Relaxed structures from a DFT study of Ti on Al's site in InAl7N8 (Cm)

They can include metastable forms and reference structures, such as a clean host or a free molecule. Learned potentials proposed many of the starting structures, and made any amorphous part.

A periodic cell (Al27In4N32Ti, net moment 1 μB), relaxed in HSE06:
64
Lattice="-5.0701 6.3149 5.4776 5.0701 6.3149 -5.4776 -5.1002 6.3149 -5.4806" pbc="T T T"
Al -0.036 11.036 -8.199
N -0.738 9.475 -7.434
Al -2.634 9.497 -7.32
Al -2.523 12.633 -7.298
N -0.606 12.623 -7.286
Al -2.633 15.788 -7.301
N 1.936 6.312 -5.456
In -0.008 9.461 -5.485
N 2.107 9.469 -5.475
N -3.226 9.583 -5.504
In -5.09 12.632 -5.479
N -2.987 12.652 -5.47
Al -0.017 6.297 -5.449
Al -0.04 12.626 -5.435
Al -5.121 15.783 -5.435
N -3.173 15.771 -5.448
N -0.616 7.757 -4.466
Ti -2.627 7.885 -4.525
Al 2.546 7.894 -4.524
N -5.716 8.003 -4.467
N -5.769 10.955 -4.464
Al -2.554 11.08 -4.531
N -0.673 11.149 -4.471
Al -2.548 14.211 -4.521
N -5.758 14.315 -4.467
N -5.747 17.261 -4.466
N -3.189 4.726 -2.713
Al -0.025 4.758 -2.727
N 1.892 4.774 -2.723
Al -5.123 7.914 -2.691
Al -0.01 7.867 -2.714
N 1.908 7.877 -2.712
Al -5.103 11.028 -2.727
N -3.185 11.035 -2.712
Al -0.024 11.065 -2.727
Al -5.109 14.227 -2.724
N -3.192 14.23 -2.714
N -3.222 7.934 -2.586
N -0.718 12.629 -1.961
N -0.724 6.313 -1.946
N -5.817 9.482 -1.948
Al -7.58 12.608 -1.866
Al -2.509 3.159 -1.83
N -0.595 3.159 -1.829
Al -2.615 6.314 -1.793
Al -2.498 9.49 -1.787
N -0.577 9.471 -1.81
N -5.659 12.626 -1.825
Al -2.608 12.634 -1.831
N -8.047 12.538 -0.059
Al -0.047 3.187 0.02
N -3.161 6.31 0.049
In -5.066 9.466 -0.008
N -2.964 9.486 0.036
Al -2.542 4.73 0.954
N -5.737 7.786 1.01
Al -2.536 7.898 0.962
Al -7.613 11.018 0.952
N -5.736 11.147 1.005
Al -2.527 11.06 0.963
N -3.182 4.739 2.748
Al -5.091 7.877 2.754
N -3.174 7.878 2.771
In -5.061 6.305 5.463

A periodic cell (Al27In4N32Ti, charge -1, net moment 2 μB), relaxed in HSE06:
64
Lattice="-5.0701 6.3149 5.4776 5.0701 6.3149 -5.4776 -5.1002 6.3149 -5.4806" pbc="T T T"
Al -0.032 11.037 -8.195
N -0.734 9.475 -7.437
Al -2.634 9.511 -7.325
Al -2.528 12.63 -7.294
N -0.619 12.613 -7.281
Al -2.64 15.789 -7.296
N -3.261 9.681 -5.564
N 1.948 6.307 -5.467
In -0.03 9.44 -5.469
N 2.106 9.469 -5.482
In -5.089 12.628 -5.476
N -2.989 12.672 -5.465
Al -0.034 6.302 -5.448
Al -0.036 12.624 -5.437
Al -5.119 15.784 -5.429
N -3.175 15.758 -5.441
N -0.573 7.741 -4.47
Al 2.55 7.891 -4.529
N -5.697 7.999 -4.473
Ti -2.726 7.956 -4.49
N -5.777 10.952 -4.465
Al -2.552 11.086 -4.544
N -0.671 11.155 -4.473
Al -2.541 14.217 -4.519
N -5.756 14.312 -4.464
N -5.743 17.266 -4.462
N -3.187 4.726 -2.711
Al -0.023 4.76 -2.733
N 1.892 4.783 -2.739
Al -5.122 7.909 -2.678
Al -0.016 7.869 -2.737
N 1.918 7.874 -2.707
Al -5.099 11.022 -2.733
N -3.179 11.027 -2.716
Al -0.024 11.063 -2.73
Al -5.11 14.224 -2.72
N -3.192 14.226 -2.716
N -3.266 7.929 -2.464
N -0.717 12.631 -1.964
N -0.719 6.312 -1.943
N -5.829 9.486 -1.948
Al -7.577 12.597 -1.86
Al -2.516 3.158 -1.832
N -0.605 3.16 -1.84
Al -2.615 6.321 -1.784
Al -2.491 9.474 -1.779
N -0.567 9.473 -1.802
N -5.65 12.617 -1.84
Al -2.604 12.628 -1.831
N -8.042 12.463 -0.1
Al -0.041 3.196 0.006
In -5.051 9.463 -0.017
In -10.114 12.617 -0.022
N -3.16 6.297 0.063
N -2.953 9.493 0.054
Al -7.605 11.022 0.941
Al -2.547 4.72 0.956
N -5.728 7.787 1.007
Al -2.533 7.893 0.963
N -5.724 11.133 1.003
Al -2.518 11.073 0.958
N -3.187 4.73 2.737
Al -5.089 7.878 2.755
N -3.173 7.881 2.768

A periodic cell (Al27In4N32Ti, charge -3, net moment 2 μB), relaxed in HSE06:
64
Lattice="-5.0701 6.3149 5.4776 5.0701 6.3149 -5.4776 -5.1002 6.3149 -5.4806" pbc="T T T"
Al -0.028 11.079 -8.251
N -0.727 9.491 -7.497
Al -2.618 9.511 -7.339
Al -2.518 12.646 -7.281
N -0.607 12.621 -7.262
Al -2.623 15.793 -7.294
N -3.179 9.679 -5.561
In -0.114 9.464 -5.503
N 1.993 9.493 -5.511
In -5.08 12.608 -5.462
In -5 6.511 -5.42
Al -5.099 9.359 -5.41
Al -0.018 12.625 -5.425
N -2.979 12.672 -5.448
Al -5.12 15.847 -5.449
N -3.167 15.77 -5.433
Ti -2.792 7.794 -4.613
Al 2.318 7.889 -4.507
N -5.761 10.911 -4.498
Al -2.538 11.087 -4.53
N -0.665 11.174 -4.456
Al -2.521 14.219 -4.51
N -5.733 14.344 -4.517
N -5.761 17.325 -4.51
N -0.556 7.792 -4.426
N -6.061 8.104 -4.345
Al -5.126 7.911 -2.751
Al -5.087 11.009 -2.767
Al -5.073 14.251 -2.778
N -3.18 4.722 -2.717
Al 0.011 4.722 -2.659
N 1.919 4.794 -2.72
Al -0.051 7.871 -2.693
N -3.181 11.016 -2.725
Al -0.041 11.083 -2.701
N -3.169 14.248 -2.723
N 1.839 7.873 -2.619
N -3.241 7.927 -2.497
N -5.586 12.642 -2.007
N -0.729 6.291 -1.924
N -5.807 9.499 -1.921
Al -7.515 12.595 -1.925
N -0.775 12.607 -1.93
N -0.598 3.131 -1.785
Al -2.509 3.163 -1.81
Al -2.62 6.319 -1.797
Al -2.496 9.475 -1.802
N -0.584 9.487 -1.801
Al -2.655 12.626 -1.797
N -7.386 12.408 -0.151
In -5.019 9.434 -0.006
N -2.931 9.5 0.036
Al -5.418 12.571 0.016
N -3.257 12.611 0.004
N -3.14 6.301 0.063
Al -2.541 4.683 0.936
Al -2.509 7.91 0.943
Al -2.549 11.117 0.934
N -5.711 7.77 1.039
Al -7.535 10.994 0.96
N -5.655 11.018 1.115
N -3.193 4.726 2.727
N -3.151 7.883 2.737
Al -5.082 7.843 2.824

A periodic cell (Al27In4N32Ti, charge -2, net moment 1 μB), relaxed in HSE06:
64
Lattice="-5.0701 6.3149 5.4776 5.0701 6.3149 -5.4776 -5.1002 6.3149 -5.4806" pbc="T T T"
Al -0.028 11.068 -8.24
N -0.726 9.49 -7.468
Al -2.617 9.492 -7.318
Al -2.512 12.639 -7.281
N -0.597 12.63 -7.267
Al -2.618 15.797 -7.294
N 1.843 6.307 -5.459
In -0.059 9.458 -5.492
N 2.044 9.493 -5.5
N -3.202 9.585 -5.499
In -5.077 12.636 -5.465
N -2.974 12.65 -5.45
In -4.99 6.463 -5.43
Al -5.148 9.425 -5.427
Al -0.02 12.622 -5.424
Al -5.118 15.845 -5.444
N -3.162 15.772 -5.438
Ti -2.745 7.734 -4.638
Al 2.402 7.894 -4.513
N -5.761 10.944 -4.491
Al -2.538 11.066 -4.523
N -0.662 11.162 -4.461
Al -2.521 14.21 -4.512
N -5.731 14.352 -4.5
N -5.764 17.316 -4.496
N -0.582 7.8 -4.423
N -5.956 8.106 -4.37
Al -5.076 11.019 -2.761
Al -5.066 14.255 -2.765
N -3.173 4.725 -2.722
Al 0.021 4.732 -2.664
N 1.927 4.778 -2.7
Al -5.145 7.918 -2.72
Al -0.023 7.872 -2.699
N -3.171 11.018 -2.722
Al -0.034 11.084 -2.701
N -3.162 14.248 -2.722
N -3.231 7.929 -2.603
N 1.876 7.874 -2.646
N -5.569 12.644 -1.984
N -0.722 6.302 -1.929
N -5.8 9.504 -1.919
Al -7.497 12.597 -1.927
N -0.759 12.613 -1.924
N -0.587 3.139 -1.788
Al -2.502 3.163 -1.819
Al -2.615 6.322 -1.812
Al -2.488 9.474 -1.816
N -0.573 9.482 -1.805
Al -2.643 12.629 -1.794
N -7.362 12.426 -0.135
N -3.141 6.315 0.045
In -5.015 9.43 0
N -2.928 9.488 0.02
Al -5.368 12.583 0.021
Al -2.538 4.708 0.939
Al -2.505 7.911 0.948
Al -2.547 11.103 0.94
N -5.712 7.767 1.036
Al -7.518 10.981 0.963
N -5.638 11.029 1.108
N -3.183 4.738 2.734
N -3.148 7.878 2.747
Al -5.081 7.844 2.811

A periodic cell (Al27In4N32Ti, charge +1), relaxed in DD-RSH-CAM:
64
Lattice="-5.0701 6.3149 5.4776 5.0701 6.3149 -5.4776 -5.1002 6.3149 -5.4806" pbc="T T T"
Al -0.037 11.035 -8.203
N -0.734 9.472 -7.436
Al -2.619 9.481 -7.341
Al -2.522 12.629 -7.301
N -0.599 12.629 -7.292
Al -2.625 15.789 -7.303
Al -0.025 6.292 -5.455
N -3.174 9.496 -5.466
In 0.008 9.495 -5.499
N 2.106 9.468 -5.466
In -5.092 12.632 -5.48
N -2.986 12.636 -5.473
N -3.169 15.786 -5.45
N 1.917 6.317 -5.449
Al -0.04 12.635 -5.434
Al -5.123 15.784 -5.433
N -0.691 7.787 -4.468
Ti -2.581 7.896 -4.525
Al 2.541 7.896 -4.519
N -5.736 8.001 -4.467
N -5.756 10.946 -4.467
Al -2.541 11.088 -4.512
N -0.668 11.157 -4.466
Al -2.547 14.207 -4.523
N -5.756 14.316 -4.467
N -5.753 17.256 -4.466
N -3.189 4.715 -2.709
Al -0.022 4.758 -2.723
N 1.894 4.76 -2.717
Al -5.139 7.91 -2.709
N -3.191 7.908 -2.688
Al -0.014 7.877 -2.695
N 1.894 7.877 -2.715
Al -5.108 11.028 -2.726
N -3.189 11.034 -2.713
Al -0.02 11.071 -2.724
Al -5.105 14.228 -2.729
N -3.191 14.226 -2.714
N -0.72 6.317 -1.955
N -5.806 9.473 -1.954
N -0.718 12.63 -1.961
Al -7.583 12.625 -1.859
Al -2.504 3.149 -1.825
N -0.584 3.159 -1.817
Al -2.603 6.286 -1.799
Al -2.494 9.501 -1.797
N -0.582 9.474 -1.812
N -5.67 12.629 -1.815
Al -2.611 12.636 -1.83
Al -0.061 3.17 0.031
N -3.155 6.312 0.036
In -5.078 9.47 -0.002
N -2.971 9.474 0.015
N -8.056 12.618 0.002
In -0.029 12.619 -0.012
Al -2.533 4.734 0.96
N -5.74 7.787 1.013
Al -2.531 7.896 0.954
Al -7.613 11.02 0.969
Al -2.535 11.048 0.958
N -5.742 11.163 1.011
N -3.175 4.751 2.766
Al -5.093 7.876 2.752
N -3.174 7.876 2.766

A periodic cell (Al27In4N32Ti, net moment 1 μB), relaxed in DD-RSH-CAM:
64
Lattice="-5.0701 6.3149 5.4776 5.0701 6.3149 -5.4776 -5.1002 6.3149 -5.4806" pbc="T T T"
Al -0.037 11.036 -8.2
N -0.738 9.475 -7.436
Al -2.634 9.498 -7.321
Al -2.523 12.633 -7.297
N -0.607 12.623 -7.286
Al -2.631 15.788 -7.302
N 1.94 6.311 -5.457
In -0.004 9.465 -5.487
N 2.111 9.47 -5.475
N -3.225 9.584 -5.504
In -5.093 12.632 -5.479
N -2.988 12.653 -5.47
Al -0.015 6.297 -5.447
Al -0.041 12.627 -5.432
Al -5.122 15.782 -5.433
N -3.172 15.771 -5.448
N -0.606 7.758 -4.467
Ti -2.618 7.886 -4.525
Al 2.548 7.896 -4.524
N -5.715 8.004 -4.466
N -5.768 10.952 -4.463
Al -2.553 11.083 -4.532
N -0.674 11.151 -4.471
Al -2.547 14.209 -4.521
N -5.759 14.316 -4.465
N -5.749 17.258 -4.465
N -3.19 4.726 -2.713
Al -0.027 4.76 -2.728
N 1.891 4.774 -2.724
Al -5.125 7.915 -2.691
Al -0.007 7.866 -2.716
N 1.91 7.877 -2.711
Al -5.105 11.027 -2.728
N -3.186 11.035 -2.713
Al -0.025 11.065 -2.729
Al -5.11 14.228 -2.725
N -3.193 14.23 -2.714
N -3.225 7.933 -2.586
N -0.718 12.629 -1.965
N -0.724 6.315 -1.95
N -5.817 9.482 -1.95
Al -7.582 12.607 -1.862
Al -2.507 3.158 -1.829
N -0.595 3.16 -1.829
Al -2.615 6.315 -1.793
Al -2.5 9.488 -1.785
N -0.579 9.471 -1.81
N -5.661 12.625 -1.825
Al -2.607 12.634 -1.833
N -8.051 12.537 -0.057
Al -0.047 3.187 0.022
N -3.159 6.309 0.05
In -5.069 9.467 -0.006
N -2.965 9.485 0.037
In 0.003 12.617 -0.016
Al -2.539 4.728 0.955
N -5.738 7.785 1.012
Al -2.535 7.899 0.963
Al -7.613 11.02 0.951
Al -2.526 11.057 0.963
N -5.737 11.151 1.006
N -3.183 4.738 2.748
Al -5.092 7.876 2.753
N -3.174 7.878 2.772

A periodic cell (Al27In4N32Ti, charge -1, net moment 2 μB), relaxed in DD-RSH-CAM:
64
Lattice="-5.0701 6.3149 5.4776 5.0701 6.3149 -5.4776 -5.1002 6.3149 -5.4806" pbc="T T T"
Al -0.033 11.036 -8.202
N -0.737 9.475 -7.441
Al -2.64 9.517 -7.328
Al -2.523 12.635 -7.296
N -0.616 12.612 -7.28
Al -2.636 15.789 -7.297
N -3.256 9.685 -5.57
N 1.954 6.306 -5.468
In -0.018 9.455 -5.481
N 2.11 9.468 -5.483
In -5.087 12.626 -5.479
N -2.986 12.67 -5.468
Al -0.022 6.296 -5.446
Al -0.036 12.62 -5.433
Al -5.119 15.786 -5.431
N -3.173 15.752 -5.442
N -0.524 7.746 -4.469
Ti -2.676 7.922 -4.507
Al 2.543 7.895 -4.525
N -5.709 8.017 -4.462
N -5.776 10.955 -4.462
Al -2.56 11.088 -4.547
N -0.678 11.152 -4.471
Al -2.543 14.21 -4.519
N -5.761 14.314 -4.47
N -5.746 17.26 -4.464
N -3.188 4.725 -2.711
Al -0.025 4.76 -2.731
N 1.89 4.791 -2.742
Al -5.117 7.914 -2.678
Al -0.005 7.864 -2.73
N 1.922 7.878 -2.701
Al -5.106 11.025 -2.731
N -3.187 11.029 -2.716
Al -0.031 11.064 -2.729
Al -5.111 14.228 -2.729
N -3.192 14.227 -2.714
N -3.266 7.926 -2.458
N -0.72 12.632 -1.969
N -0.724 6.311 -1.946
N -5.827 9.489 -1.946
Al -7.587 12.589 -1.858
Al -2.51 3.161 -1.831
N -0.603 3.156 -1.84
Al -2.621 6.32 -1.78
Al -2.505 9.474 -1.771
N -0.579 9.469 -1.805
N -5.656 12.626 -1.836
Al -2.602 12.628 -1.835
N -8.06 12.45 -0.105
Al -0.032 3.199 0.013
In -5.058 9.465 -0.012
In -10.135 12.625 -0.018
N -3.156 6.298 0.071
N -2.959 9.496 0.057
Al -7.612 11.019 0.939
Al -2.543 4.717 0.953
N -5.731 7.783 1.008
Al -2.537 7.9 0.969
N -5.731 11.14 1.006
Al -2.516 11.069 0.96
N -3.192 4.722 2.731
Al -5.087 7.875 2.752
N -3.171 7.879 2.773

A periodic cell (Al27In4N32Ti, charge -2, net moment 1 μB), relaxed in DD-RSH-CAM:
64
Lattice="-5.0701 6.3149 5.4776 5.0701 6.3149 -5.4776 -5.1002 6.3149 -5.4806" pbc="T T T"
Al -0.029 11.067 -8.24
N -0.726 9.489 -7.468
Al -2.617 9.495 -7.318
Al -2.514 12.639 -7.279
N -0.6 12.63 -7.266
Al -2.616 15.797 -7.294
N 1.854 6.306 -5.459
In -0.054 9.463 -5.494
N 2.048 9.494 -5.5
N -3.199 9.585 -5.498
In -5.08 12.636 -5.465
In -5.008 6.459 -5.431
Al -5.149 9.427 -5.424
Al -0.022 12.623 -5.421
N -2.975 12.651 -5.449
Al -5.12 15.845 -5.443
N -3.159 15.772 -5.438
Ti -2.724 7.731 -4.639
Al 2.404 7.897 -4.511
N -5.761 10.942 -4.49
Al -2.539 11.068 -4.525
N -0.664 11.163 -4.46
Al -2.52 14.209 -4.512
N -5.732 14.354 -4.5
N -5.769 17.31 -4.491
N -0.571 7.799 -4.424
N -5.957 8.107 -4.369
Al -5.077 11.02 -2.762
Al -5.069 14.255 -2.767
N -3.173 4.725 -2.723
Al 0.018 4.733 -2.665
N 1.924 4.778 -2.698
Al -5.149 7.92 -2.72
Al -0.02 7.872 -2.7
N -3.173 11.016 -2.723
Al -0.035 11.085 -2.703
N -3.165 14.249 -2.723
N -3.234 7.927 -2.603
N 1.877 7.874 -2.645
N -5.57 12.644 -1.986
N -0.723 6.304 -1.933
N -5.801 9.506 -1.92
Al -7.495 12.596 -1.923
N -0.763 12.614 -1.932
N -0.588 3.14 -1.788
Al -2.502 3.163 -1.819
Al -2.616 6.323 -1.811
Al -2.492 9.471 -1.815
N -0.576 9.481 -1.806
Al -2.644 12.628 -1.798
N -7.355 12.427 -0.134
N -3.141 6.314 0.046
In -5.018 9.431 0
N -2.929 9.487 0.019
Al -5.366 12.581 0.022
Al -2.536 4.708 0.94
Al -2.504 7.913 0.948
Al -2.547 11.097 0.942
N -5.713 7.767 1.037
Al -7.515 10.982 0.96
N -5.638 11.032 1.11
N -3.183 4.737 2.735
N -3.147 7.879 2.747
Al -5.081 7.844 2.809

A periodic cell (Al27In4N32Ti, charge -3, net moment 2 μB), relaxed in DD-RSH-CAM:
64
Lattice="-5.0701 6.3149 5.4776 5.0701 6.3149 -5.4776 -5.1002 6.3149 -5.4806" pbc="T T T"
Al -0.031 11.075 -8.249
N -0.731 9.492 -7.487
Al -2.625 9.514 -7.334
Al -2.52 12.646 -7.278
N -0.611 12.628 -7.266
Al -2.625 15.801 -7.29
N -3.209 9.689 -5.565
In -0.097 9.458 -5.501
N 2.01 9.489 -5.508
In -5.085 12.617 -5.458
In -5.005 6.495 -5.437
Al -5.108 9.381 -5.41
Al -0.025 12.623 -5.424
N -2.981 12.674 -5.448
Al -5.125 15.846 -5.447
N -3.17 15.77 -5.432
Ti -2.741 7.781 -4.615
Al 2.352 7.885 -4.512
N -5.77 10.92 -4.497
Al -2.549 11.085 -4.536
N -0.673 11.166 -4.467
Al -2.525 14.219 -4.511
N -5.74 14.35 -4.513
N -5.763 17.318 -4.502
N -0.525 7.78 -4.426
N -6.022 8.105 -4.347
Al -5.09 11.013 -2.771
Al -5.078 14.256 -2.779
N -3.181 4.724 -2.712
Al 0.013 4.723 -2.653
N 1.919 4.797 -2.721
Al -5.137 7.925 -2.733
Al -0.035 7.867 -2.694
N -3.187 11.014 -2.729
Al -0.05 11.083 -2.71
N -3.174 14.25 -2.725
N 1.856 7.876 -2.627
N -3.267 7.93 -2.482
N -5.583 12.645 -2.017
N -0.787 12.605 -1.951
N -0.73 6.295 -1.923
N -5.813 9.509 -1.914
Al -7.515 12.594 -1.923
N -0.602 3.131 -1.779
Al -2.512 3.161 -1.812
Al -2.626 6.326 -1.795
Al -2.506 9.474 -1.799
N -0.589 9.483 -1.806
Al -2.658 12.624 -1.802
N -7.363 12.38 -0.164
In -5.02 9.431 0
N -2.932 9.502 0.038
Al -5.425 12.561 0.016
N -3.238 12.61 0.001
N -3.144 6.3 0.066
Al -2.545 4.683 0.939
Al -2.513 7.915 0.946
Al -2.543 11.117 0.933
N -5.715 7.767 1.037
Al -7.529 10.992 0.961
N -5.649 11.015 1.129
N -3.2 4.727 2.724
N -3.155 7.886 2.736
Al -5.087 7.84 2.822

A periodic cell (Al27In4N32Ti, charge -2, net moment 3 μB), relaxed in DD-RSH-CAM:
64
Lattice="-5.0701 6.3149 5.4776 5.0701 6.3149 -5.4776 -5.1002 6.3149 -5.4806" pbc="T T T"
Al -0.018 11.06 -8.224
N -0.721 9.485 -7.474
Al -2.617 9.519 -7.335
Al -2.513 12.636 -7.287
N -0.602 12.614 -7.263
Al -2.617 15.782 -7.295
N -3.197 9.705 -5.572
Al -0.069 6.292 -5.453
In -4.984 6.434 -5.452
In -0.066 9.464 -5.491
N 2.054 9.481 -5.502
In -5.074 12.616 -5.474
N -2.972 12.674 -5.457
Al -5.094 9.432 -5.441
Al -0.017 12.624 -5.422
N -3.157 15.734 -5.437
Al -5.104 15.81 -5.438
Ti -2.717 7.854 -4.573
N -0.536 7.756 -4.462
Al 2.44 7.904 -4.511
N -5.753 10.934 -4.475
Al -2.537 11.096 -4.539
N -0.662 11.167 -4.455
Al -2.517 14.206 -4.511
N -5.732 14.324 -4.481
N -5.717 17.304 -4.495
N -5.907 8.072 -4.385
N -3.172 4.721 -2.719
Al -0.005 4.754 -2.718
N 1.911 4.792 -2.745
Al -5.106 7.915 -2.706
Al -0.023 7.866 -2.719
N 1.882 7.87 -2.663
Al -5.088 11.015 -2.742
N -3.17 11.03 -2.713
Al -0.013 11.066 -2.714
Al -5.088 14.232 -2.738
N -3.172 14.225 -2.715
N -3.239 7.932 -2.467
N -0.717 6.304 -1.941
N -5.803 9.496 -1.922
Al -7.551 12.573 -1.897
N -5.627 12.625 -1.873
N -0.708 12.613 -1.937
Al -2.502 3.16 -1.823
N -0.592 3.161 -1.827
Al -2.61 6.323 -1.791
Al -2.488 9.474 -1.78
N -0.571 9.474 -1.804
Al -2.591 12.626 -1.816
N -7.924 12.368 -0.153
In -5.027 9.453 0
N -3.156 12.617 0.009
N -3.138 6.297 0.063
N -2.929 9.5 0.055
Al -2.528 4.697 0.938
Al -7.574 10.985 0.939
Al -2.496 11.089 0.949
N -5.705 7.779 1.036
Al -2.507 7.899 0.956
N -5.698 11.118 1.027
N -3.174 4.708 2.714
Al -5.068 7.864 2.8
N -3.145 7.877 2.756
